Relaxed surfaces of Ba4Pt11In (R3m)

Miller indices refer to the conventional cell with roughly a = 9.2 Å, c = 16.4 Å. A slab's termination, or an adsorbate's site, needn't be the most stable one. Unless it was free, the lattice is the bulk crystal's, which may come from another functional.

A (0001) slab (16 Ba, 4 In and 44 Pt atoms), relaxed in r2SCAN with the first 10 atoms held:
64
Lattice="9.1551 0 0 0 15.8571 0 0 0 26.7889" pbc="T T F"
In 0 0 11.361
In 4.578 7.929 11.361
Ba 2.448 1.413 13.394
Ba 6.707 1.413 13.394
Ba 4.578 5.102 13.394
Ba 0 5.286 13.43
Ba 2.129 9.342 13.394
Ba 7.026 9.342 13.394
Ba 0 13.03 13.394
Ba 4.578 13.214 13.43
Ba 1.87 4.271 8.198
Ba 4.761 8.097 8.214
Ba 0.145 10.66 8.245
Ba 4.501 15.354 8.154
Ba 9.067 15.827 8.187
Pt 2.274 1.331 10.202
Pt 2.289 9.238 10.219
Pt 6.864 9.262 10.226
Pt 9.141 13.228 10.239
Pt 6.85 1.33 10.26
Pt 4.552 5.286 10.262
Pt 2.263 14.545 10.345
Pt 9.129 2.624 10.382
Pt 6.822 6.625 10.437
Pt 4.566 13.19 10.427
Pt 6.865 14.546 10.4
Pt 9.117 5.305 10.451
Pt 2.285 6.625 10.494
Pt 4.568 10.552 10.539
Pt 6.845 3.971 10.595
Pt 9.134 7.933 10.621
Pt 2.281 11.897 10.626
Pt 6.858 11.899 10.634
Pt 4.566 2.65 10.741
Pt 4.568 0.023 10.908
Pt 2.279 3.951 10.946
Pt 9.143 10.572 11.018
Pt 4.574 7.916 15.574
Pt 6.844 14.525 15.705
Pt 9.139 2.669 15.771
Pt 4.582 10.583 15.839
Pt 6.896 3.973 15.941
Pt 2.265 6.588 15.853
Pt 6.887 6.59 15.861
Pt 0 7.914 15.889
Pt 2.311 11.873 15.899
Pt 6.845 11.906 15.941
Pt 2.337 14.502 15.944
Pt 4.616 15.826 15.926
Pt 2.269 3.978 15.967
Pt 4.598 2.643 16.08
Pt -0.001 10.561 16.083
Pt 0.029 15.849 16.174
Pt 2.347 1.283 16.268
Pt 4.582 5.284 16.283
Pt 2.296 9.235 16.274
Pt 6.862 9.251 16.274
Pt 0.041 13.193 16.281
Pt 6.891 1.311 16.352
In 9.135 5.391 17.051
In 4.501 13.158 17.066
Ba 4.65 7.956 18.329
Ba 0.87 2.318 18.519
Ba 7.537 14.253 18.49
